Relaxed surfaces of FeW3B3 (Cmcm)

Miller indices refer to the conventional cell with roughly a = 3.2 Å, b = 8.4 Å, c = 10.8 Å. A slab's termination, or an adsorbate's site, needn't be the most stable one. Unless it was free, the lattice is the bulk crystal's, which may come from another functional.

A (130) slab (30 B, 10 Fe and 30 W atoms, net moment 19.6 μB), relaxed in r2SCAN:
70
Lattice="6.3358 0 0 0 10.8685 0 0 0 24.0975" pbc="T T F"
B 3.416 1.078 7.382
B 3.988 2.717 7.448
B 3.416 4.357 7.382
B 5.615 8.151 7.59
B 6.222 6.549 7.741
B 6.222 9.753 7.741
Fe 1.66 0.01 7.767
W 5.638 1.198 7.763
W 5.638 4.236 7.763
Fe 1.66 5.424 7.767
W 1.757 2.717 7.959
W 1.556 8.151 7.992
W 3.985 6.584 8.116
W 3.985 9.719 8.116
B 1.053 1.136 9.476
B 1.053 4.299 9.476
B 3.337 8.151 9.642
W 3.363 1.163 9.712
W 3.363 4.272 9.712
Fe 5.711 5.449 9.914
W 5.691 8.151 9.924
Fe 5.711 10.854 9.914
W 5.721 2.717 9.994
B 1.746 2.717 10.236
W 1.697 6.6 10.194
W 1.697 9.702 10.194
B 4.019 6.595 10.381
B 4.019 9.708 10.381
B 5.059 1.138 11.588
B 5.059 4.296 11.588
B 1.002 8.151 11.748
W 1.029 1.176 11.806
W 1.029 4.258 11.806
Fe 3.368 0 12.049
Fe 3.368 5.434 12.049
W 3.34 8.151 12.008
W 3.395 2.717 12.09
B 5.733 2.717 12.349
W 5.706 6.611 12.292
W 5.706 9.692 12.292
B 1.677 6.572 12.51
B 1.677 9.73 12.51
B 2.716 1.16 13.717
B 2.716 4.274 13.717
W 5.038 1.166 13.903
W 5.038 4.268 13.903
B 4.99 8.151 13.862
W 1.014 8.151 14.103
Fe 1.024 0.014 14.183
W 1.045 2.717 14.173
Fe 1.024 5.42 14.183
W 3.372 6.597 14.386
W 3.372 9.706 14.386
B 3.399 2.717 14.456
B 5.682 6.57 14.621
B 5.682 9.733 14.621
W 2.75 1.15 15.982
W 2.75 4.285 15.982
W 5.18 2.717 16.105
W 4.978 8.151 16.139
Fe 5.075 5.444 16.331
W 1.097 6.632 16.335
W 1.097 9.671 16.335
Fe 5.075 10.859 16.331
B 0.514 1.115 16.357
B 0.514 4.319 16.357
B 1.12 2.717 16.507
B 2.747 8.151 16.65
B 3.32 6.512 16.715
B 3.32 9.791 16.715

A (113) slab (30 B, 10 Fe and 30 W atoms, net moment 20.2 μB), relaxed in r2SCAN with the first 23 atoms held:
70
Lattice="4.527 0 0 -1.2716 13.9982 0 0 0 25.9475" pbc="T T F"
B 3.385 7.647 10.883
W -0.033 12.512 11.055
W 3.47 0.25 11.374
B 0.183 2.23 11.419
B 2.353 11.943 11.728
Fe 1.085 10.292 11.936
B -0.183 8.64 12.145
B 3.259 4.355 12.454
W -0.029 6.336 12.499
W 2.204 8.071 12.817
W 1.238 0.918 13.007
B 3.312 12.936 12.99
Fe 3.442 2.366 13.078
W 1.119 3.814 13.149
B 2.3 5.794 13.166
W 3.408 10.659 13.338
B 3.625 0.377 13.702
W 1.114 12.395 13.657
B 1.268 10.09 14.011
Fe 0 8.439 14.219
B 3.259 6.787 14.428
B 2.174 2.502 14.737
W 3.413 4.482 14.782
Fe -1.182 13.84 7.354
B 1.948 12.297 7.651
B 1.013 8.081 7.936
B -0.101 9.448 8.079
W 2.123 10.037 8.084
W -0.169 11.737 8.333
B 2.311 2.598 8.43
Fe 1.076 6.05 8.428
B 1.193 3.955 8.61
W 3.381 4.614 8.631
W 3.285 7.519 8.621
W 2.366 0.334 8.815
W 0.02 2.089 9.095
B -1.066 13.797 9.436
Fe 2.175 12.146 9.718
B 0.89 10.484 9.883
B -0.143 6.212 10.17
W 1.066 8.195 10.244
W 3.29 9.918 10.508
B 1.153 0.8 10.696
W 2.314 2.79 10.761
Fe 0.027 4.216 10.761
W 2.214 5.646 10.848
W 1.118 6.21 15.109
B 2.211 11.082 15.293
W -1.13 13.086 15.312
Fe 2.338 0.529 15.401
W 0.048 1.959 15.4
B 1.209 3.943 15.428
W 2.312 8.809 15.661
W 0.007 10.534 15.914
B 1.225 12.526 15.993
B 0.203 8.246 16.29
Fe 3.431 6.599 16.366
W 2.346 2.748 17.064
W 0.119 4.449 17.332
W 3.521 0.152 17.52
B 1.196 0.828 17.503
W 2.311 11.212 17.545
B 0.075 2.174 17.707
Fe 0.01 12.701 17.741
B 2.429 4.989 17.799
W 1.234 6.947 17.832
B 1.144 9.271 18.043
W 3.456 8.657 18.068
B 0.038 10.644 18.22
B 3.486 6.317 18.362

A (114) slab (36 B, 12 Fe and 36 W atoms, net moment 24 μB), relaxed in r2SCAN:
84
Lattice="4.527 0 0 -0.1864 16.015 0 0 0 25.8701" pbc="T T F"
B 1.21 0.254 7.37
W 1.095 14.041 7.593
B 0.106 1.595 7.726
B 4.457 5.763 7.658
Fe 2.196 11.641 7.842
W 2.297 2.236 7.861
Fe -0.007 3.688 7.862
B 3.406 13.422 7.882
B 3.35 7.099 7.991
B 0.94 9.946 7.978
W 3.261 15.698 7.99
W 1.048 7.672 8.091
W 2.204 5.115 8.255
W 3.285 9.332 8.568
W -0.013 11.834 9.27
B 4.361 14.171 9.389
B 3.301 3.589 9.607
W 1.217 0.137 9.721
Fe 3.463 1.54 9.932
B 4.329 7.87 9.928
B 2.369 11.202 9.934
W 2.185 13.538 9.93
W -0.019 5.548 9.964
Fe 1.09 9.533 10.012
W 1.127 2.934 10.201
B 3.424 15.495 10.255
B 2.314 4.919 10.497
W 2.208 7.216 10.472
B 3.332 11.995 11.317
W 3.412 9.692 11.376
B 2.177 1.426 11.626
W -0.035 13.963 11.667
W 3.405 3.387 11.931
B 3.254 5.714 11.912
Fe 0.01 7.382 11.94
W 1.118 11.383 11.92
Fe 2.167 15.383 11.923
B 1.283 9.035 11.981
W 0.027 0.793 12.237
B 2.353 13.321 12.267
B 1.214 2.748 12.514
W 1.112 5.057 12.478
W 2.33 7.535 13.392
B 2.227 9.844 13.356
W 3.414 11.799 13.633
B 0.902 15.286 13.603
B 2.159 3.557 13.889
Fe 3.432 5.21 13.93
W 0.037 9.205 13.939
Fe 1.088 13.224 13.947
W 2.323 1.209 13.95
B 0.188 6.878 13.959
B 1.265 11.166 14.244
W 3.291 14.644 14.204
W 0.03 2.9 14.494
B 0.11 0.597 14.553
W 1.233 5.376 15.398
B 1.128 7.673 15.373
B 4.359 13.112 15.615
W 2.315 9.658 15.67
B 1.072 1.39 15.937
Fe 2.352 3.059 15.859
B 3.64 4.722 15.942
W 3.461 7.044 15.906
Fe -0.021 11.052 15.939
W 1.07 15.069 15.94
W 2.225 12.455 16.149
B 0.141 9.003 16.263
B 3.421 14.436 16.481
W 3.455 0.758 16.601
W 0.157 3.26 17.302
W 1.237 7.477 17.615
W 2.394 4.92 17.779
B 2.502 2.646 17.892
B 0.091 5.493 17.879
W -0.005 12.909 17.88
Fe 1.246 0.95 18.028
Fe 3.449 8.904 18.009
W 1.144 10.356 18.009
B -0.15 15.185 17.988
B 3.336 10.997 18.144
B 3.511 6.829 18.212
W 2.161 14.566 18.277
B 2.231 12.338 18.501

A (010) slab (18 B, 6 Fe and 18 W atoms, net moment 10.2 μB), relaxed in r2SCAN with the first 14 atoms held:
42
Lattice="3.1344 0 0 0 10.8685 0 0 0 26.4838" pbc="T T F"
W 1.567 1.169 11.617
W 1.567 4.266 11.617
B 1.567 8.151 11.642
B 0 2.717 12.298
W 0 6.603 12.323
W 0 9.7 12.323
B 0 1.151 13.32
B 0 4.283 13.32
Fe 1.567 0 14.093
W 1.567 2.717 14.063
Fe 1.567 5.434 14.093
W 1.567 8.151 14.124
B 0 6.585 14.867
B 0 9.717 14.867
W 0 1.121 7.493
W 0 4.313 7.493
B 0 8.151 7.627
B 1.567 2.717 7.854
W 1.567 6.609 8.06
W 1.567 9.694 8.06
B 1.567 1.19 9.056
B 1.567 4.245 9.056
W 0 2.717 9.838
Fe 0 5.449 9.84
Fe 0 10.854 9.84
W 0 8.151 9.926
B 1.567 6.587 10.597
B 1.567 9.716 10.597
W 0 1.149 15.861
W 0 4.285 15.861
B 0 8.151 15.918
B 1.567 2.717 16.521
W 1.567 6.569 16.56
W 1.567 9.734 16.56
B 1.567 1.15 17.583
B 1.567 4.285 17.583
W 0 2.717 18.121
W 0 8.151 18.347
Fe 0 0.001 18.505
Fe 0 5.434 18.505
B 1.567 6.661 18.886
B 1.567 9.642 18.886

A (131) slab (30 B, 10 Fe and 30 W atoms, net moment 18.8 μB), relaxed in r2SCAN with the first 27 atoms held:
70
Lattice="6.3358 0 0 2.326 11.0697 0 0 0 24.8154" pbc="T T F"
B 6.338 8.653 10.475
B 1.039 3.099 10.57
W 5.714 1.467 10.763
W 3.344 3.042 10.776
B 1.724 1.418 11.018
Fe 5.694 4.139 11.257
B 3.327 6.86 11.496
W 1.708 5.237 11.737
W 5.673 6.811 11.75
B 4.012 5.179 11.943
B 7.375 10.695 12.039
W 8.044 8.277 12.325
Fe 5.694 9.475 12.288
W 3.344 10.672 12.251
B 4.012 8.254 12.538
B 5.049 2.701 12.633
W 3.388 1.068 12.826
W 1.018 2.643 12.839
B 5.734 1.019 13.081
Fe 3.368 3.74 13.32
B 7.337 6.462 13.559
W 5.718 4.838 13.8
W 3.347 6.412 13.813
B 1.686 4.78 14.006
B 5.049 10.296 14.102
W 7.354 10.273 14.314
Fe 3.368 9.076 14.351
B 1.679 7.662 7.465
W 6.361 6.145 7.769
B 2.249 9.247 7.775
B 3.447 0.338 7.906
B 2.343 6.139 7.879
W 3.967 7.682 7.855
Fe 4.027 10.318 8.077
W 6.363 9.128 8.245
W 5.676 0.388 8.289
B 4.039 1.922 8.287
B 3.448 3.498 8.515
W 1.77 1.842 8.78
W 5.676 3.406 8.822
Fe 1.74 4.512 9.013
W 4.001 5.582 9.536
B 5.675 7.273 9.475
W 1.666 7.213 9.785
B 6.361 5.545 9.893
B 1.06 0.002 9.959
Fe 8.05 9.867 10.207
W 5.696 11.064 10.214
W 4.033 8.67 10.269
W 5.703 7.873 14.356
B 1.679 7.887 14.614
B 2.681 2.345 14.684
W 1.053 0.684 14.827
W 5.036 2.272 14.915
B 3.395 0.607 15.105
Fe 0.956 3.363 15.684
W 3.377 4.456 15.786
W 7.317 6.042 15.79
B 5.596 4.434 16.096
B 5.013 6.038 16.071
W 3.383 7.511 16.284
W 5.037 9.828 16.334
Fe 7.371 8.636 16.498
B 5.623 7.563 16.658
W 5.132 0.189 16.752
W 2.768 1.761 16.833
B 2.817 9.681 16.84
B 0.444 1.701 16.858
B 1.105 0.169 17.133
Fe 5.124 2.855 17.358

A (113) slab (60 B, 20 Fe and 60 W atoms, net moment 40.4 μB), relaxed in r2SCAN:
140
Lattice="4.527 0 0 1.9838 27.9964 0 0 0 26.1558" pbc="T T F"
Fe 1.998 27.795 7.342
B 5.194 26.256 7.635
B 2.132 12.411 7.831
B 1.059 8.11 7.945
B 4.263 22.052 7.918
B 4.477 9.476 8.113
W 2.166 10.086 8.111
B 3.152 23.423 8.073
W 5.375 24.011 8.076
W 3.081 25.721 8.327
B 2.322 2.605 8.427
Fe 1.101 6.073 8.425
W 4.386 11.786 8.351
B 3.186 13.738 8.373
B 5.529 16.538 8.437
Fe 4.318 20.002 8.403
B 1.21 3.968 8.616
W 3.4 4.625 8.634
W 3.315 7.546 8.623
B 4.409 17.885 8.623
W 2.084 18.558 8.617
W 2.008 21.483 8.593
W 2.374 0.336 8.798
W 5.493 14.273 8.836
W 4.56 2.096 9.08
W 3.263 15.972 9.074
B 2.192 27.788 9.417
Fe 5.426 26.133 9.712
Fe 2.189 12.13 9.838
B 0.895 10.498 9.892
B 4.14 24.468 9.873
B 3.106 20.182 10.143
B 4.407 6.222 10.171
W 4.316 22.174 10.221
W 1.092 8.214 10.256
W 3.317 9.933 10.522
W 2.015 23.901 10.492
B 1.152 0.795 10.681
B 4.402 14.78 10.731
W 5.558 16.764 10.749
Fe 3.27 18.184 10.742
W 2.317 2.797 10.759
Fe 4.566 4.22 10.766
W 5.463 19.622 10.821
B 2.118 21.632 10.84
W 2.232 5.654 10.851
B 3.418 7.661 10.872
W 4.5 12.525 11.075
W 3.217 26.497 11.051
W 3.457 0.255 11.342
B 0.173 2.225 11.369
W 2.188 14.249 11.387
B 3.414 16.193 11.354
B 5.611 25.933 11.74
B 2.391 11.968 11.803
Fe 4.336 24.285 11.93
Fe 1.107 10.323 11.952
B 3.064 22.623 12.131
B 4.359 8.65 12.162
B 1.997 18.339 12.442
B 3.282 4.354 12.466
W 4.507 6.343 12.503
W 3.221 20.323 12.468
W 2.212 8.085 12.812
W 5.446 22.066 12.776
W 1.227 0.917 12.988
B 3.319 12.948 13.034
W 4.497 14.925 13.011
B 2.026 26.931 12.993
Fe 3.442 2.366 13.078
Fe 2.17 16.364 13.078
W 4.37 17.803 13.145
B 5.549 19.78 13.122
W 1.129 3.815 13.168
B 2.314 5.798 13.163
W 2.128 24.644 13.344
W 3.421 10.662 13.38
B 3.601 0.378 13.69
W 1.119 12.406 13.688
B 2.343 14.39 13.713
W 4.36 26.386 13.653
B 1.277 10.105 14.025
B 4.508 24.078 13.994
Fe 4.532 8.443 14.226
Fe 3.233 22.405 14.203
B 3.257 6.795 14.416
B 1.949 20.76 14.353
B 2.184 2.507 14.787
W 3.427 4.477 14.814
B 5.453 16.535 14.802
W 2.152 18.48 14.769
W 1.124 6.232 15.104
W 4.368 20.204 15.081
B 2.223 11.097 15.316
W 3.405 13.107 15.335
B 5.449 25.068 15.283
W 2.108 27.075 15.305
Fe 2.318 0.512 15.39
W 4.567 1.935 15.397
Fe 1.07 14.545 15.414
W 3.31 15.965 15.407
B 4.465 17.949 15.425
B 1.205 3.937 15.475
W 5.551 22.796 15.634
W 2.326 8.828 15.664
W 4.551 10.555 15.934
W 3.249 24.515 15.9
B 1.235 12.546 16.012
B 4.461 26.507 15.985
B 4.727 8.261 16.283
Fe 2.152 20.599 16.318
B 3.446 22.231 16.264
Fe 3.441 6.596 16.444
B 2.148 4.94 16.739
W 2.324 2.637 17.076
W 5.604 16.756 17.082
W 3.375 18.456 17.32
W 4.51 4.396 17.358
W 3.484 0.107 17.522
B 1.146 0.764 17.54
W 2.257 14.171 17.539
B 4.458 14.844 17.533
W 5.552 25.183 17.533
W 2.333 11.246 17.563
B 4.562 2.127 17.729
B 3.338 16.191 17.719
Fe 3.239 26.655 17.731
W 1.26 7.008 17.829
Fe 4.549 12.727 17.753
B 5.682 18.991 17.783
W 4.481 20.943 17.804
W 2.174 22.643 18.045
B 4.39 23.252 18.043
W 3.493 8.718 18.08
B 1.189 9.305 18.082
B 4.605 10.677 18.238
B 3.282 24.618 18.211
B 2.208 20.318 18.325
B 3.673 6.473 18.521
Fe 2.343 4.933 18.813

A (131) slab (60 B, 20 Fe and 60 W atoms, net moment 38.3 μB), relaxed in r2SCAN:
140
Lattice="11.3115 0 0 -2.6057 12.4009 0 0 0 25.0544" pbc="T T F"
Fe 5.299 1.167 7.444
B 7.465 3.989 7.665
B 6.107 10.142 7.704
B 6.098 3.027 7.925
B 9.111 3.714 8.012
W 5.614 5.275 7.981
B 7.777 9.91 7.98
W 4.233 11.467 7.995
W 7.908 1.72 8.062
B -0.688 6.901 8.148
W 6.604 7.914 8.087
B 4.756 9.182 8.114
B 0.579 0.687 8.165
Fe 10.493 2.19 8.338
Fe 9.194 8.383 8.309
W -0.171 4.733 8.537
W 8.508 5.858 8.481
B 0.982 6.652 8.522
W -1.506 10.909 8.538
W 7.191 12.052 8.475
B 2.2 0.409 8.736
B 3.651 1.309 8.705
B 2.398 7.553 8.751
W 1.727 2.656 9.031
W 0.436 8.855 9.021
W 1.474 11.538 9.024
Fe 4.35 3.192 9.109
W 2.769 5.352 9.053
Fe 3.045 9.424 9.236
B 6.546 6.14 9.711
B 5.245 12.352 9.707
W 4.546 7.433 9.753
W 5.883 1.212 9.885
W 6.948 3.827 9.976
W 5.655 10.066 10.021
B 4.985 5.101 10.107
B 3.689 11.31 10.143
B -0.205 2.963 10.217
B -1.509 9.165 10.202
Fe 9.581 4.349 10.444
Fe 8.271 10.55 10.447
W 0.269 0.701 10.469
W 8.881 1.836 10.514
W -1.043 6.902 10.455
W 7.573 8.034 10.502
B 8.037 5.747 10.693
B 6.748 11.975 10.698
B 2.864 3.632 10.773
B 1.545 9.829 10.784
W 3.242 1.344 10.997
W 0.886 4.904 11.018
W 1.936 7.547 11.027
W -0.423 11.109 11.029
B 1.325 2.596 11.275
B 0.012 8.793 11.258
Fe 3.483 5.508 11.497
Fe 2.166 11.705 11.495
B 6.954 2.158 11.73
B 5.631 8.355 11.703
W 5.015 3.415 11.938
W 6.068 6.066 11.973
W 3.709 9.621 11.963
W 4.774 12.258 11.992
B 4.14 7.358 12.126
B 5.438 1.15 12.168
B -1.059 5.189 12.274
B -2.356 11.384 12.282
Fe 10.013 0.38 12.534
W -0.614 2.925 12.502
Fe 8.701 6.585 12.521
W -1.918 9.125 12.492
W 8.017 4.04 12.552
W 6.715 10.241 12.562
B 8.461 1.777 12.78
B 7.153 7.982 12.773
B 1.965 5.815 12.886
B 0.657 12.008 12.928
W 1.335 0.899 13.081
W 2.388 3.55 13.116
W 0.023 7.109 13.062
W 1.088 9.745 13.091
B 0.449 4.807 13.324
B -0.834 11.011 13.352
Fe 3.92 1.457 13.557
Fe 2.631 7.661 13.559
B 6.078 4.369 13.779
B 4.785 10.573 13.797
W 6.517 2.061 14.036
W 5.22 8.257 14.025
W 2.861 11.819 14.028
W 4.161 5.621 14.058
B 4.539 3.333 14.282
B 3.252 9.537 14.27
B 10.677 1.218 14.362
B 9.361 7.392 14.357
W 9.834 5.129 14.54
W 8.446 0.063 14.599
Fe 9.133 2.616 14.61
W 7.134 6.264 14.585
Fe 7.838 8.816 14.608
W 8.536 11.332 14.552
B 7.608 4.002 14.837
B 2.418 1.864 14.948
B 1.108 8.056 14.911
B 6.307 10.201 14.853
W -0.858 9.3 15.033
W 0.455 3.138 15.078
W 1.52 5.753 15.17
B 0.857 0.825 15.343
B -0.448 7.014 15.348
W 0.252 11.933 15.301
Fe 1.752 9.943 15.818
Fe 3.052 3.773 15.946
W 4.634 1.613 16.002
W 5.676 4.309 16.023
W 3.323 7.829 16.03
W 4.361 10.511 16.033
B 3.752 5.656 16.349
B 5.203 6.556 16.318
B 2.399 11.813 16.303
B 6.421 0.313 16.532
W 7.574 2.232 16.517
W 6.304 8.457 16.516
W 10.206 1.107 16.573
W 8.917 7.314 16.579
Fe 8.222 4.775 16.716
Fe 6.915 10.983 16.745
B 8.091 0.064 16.906
B 6.824 6.278 16.889
B 0.041 10.184 16.941
B 9.604 3.252 17.042
W -0.505 5.245 16.992
W -1.807 11.452 16.967
W 1.789 1.69 17.074
B 1.305 3.938 17.129
W 0.564 7.899 17.06
B 8.332 9.456 17.074
B -0.062 2.976 17.389
B -1.31 9.225 17.351
Fe 2.104 5.799 17.61
